Relaxed structures: I4/mmm In(101) on P6/mmm TaB2(10-11)

7 cells of In(101) on 5 of TaB2(10-11), with [1-5-1] along [10-1-2]; the film is strained by +1.1% and −2.9% in the plane and +1.7% along its normal. The learned potential PET-MAD placed the film on the substrate, for up to three pairs of terminations. DFT then relaxed up to 6 Å on each side of the interface, with the rest of the substrate held and the rest of the film rigid, and the same atoms of each slab alone.

The strained slab of I4/mmm In(101) alone (In35), relaxed in r2SCAN+rVV10:
35
Lattice="0 8.5047 0 -7.7049 -4.2523 0 0 0 24" pbc="T T F"
In -4.213 -1.962 6.65
In -5.315 3.506 6.647
In -2.012 4.112 6.648
In -0.912 7.151 6.649
In -7.516 -2.569 6.652
In -6.416 0.467 6.65
In -3.114 1.075 6.653
In -5.597 -3.031 9.313
In -4.497 0.005 9.315
In -1.194 0.613 9.315
In -6.696 2.436 9.313
In -3.397 3.044 9.314
In -0.095 3.652 9.315
In -2.294 6.081 9.313
In -5.937 -1.161 11.999
In -2.634 -0.553 11.999
In -4.836 1.877 11.999
In -1.534 2.484 11.999
In -7.037 4.306 11.999
In -3.735 4.914 11.999
In -0.433 5.521 11.999
In -7.435 -2.361 14.668
In -4.133 -1.754 14.668
In -6.335 0.676 14.668
In -3.033 1.284 14.668
In -5.234 3.714 14.668
In -1.932 4.321 14.668
In -0.831 7.359 14.668
In -5.636 -2.951 17.39
In -4.536 0.086 17.39
In -1.234 0.694 17.39
In -6.737 2.516 17.39
In -3.435 3.123 17.39
In -0.133 3.731 17.39
In -2.334 6.161 17.39
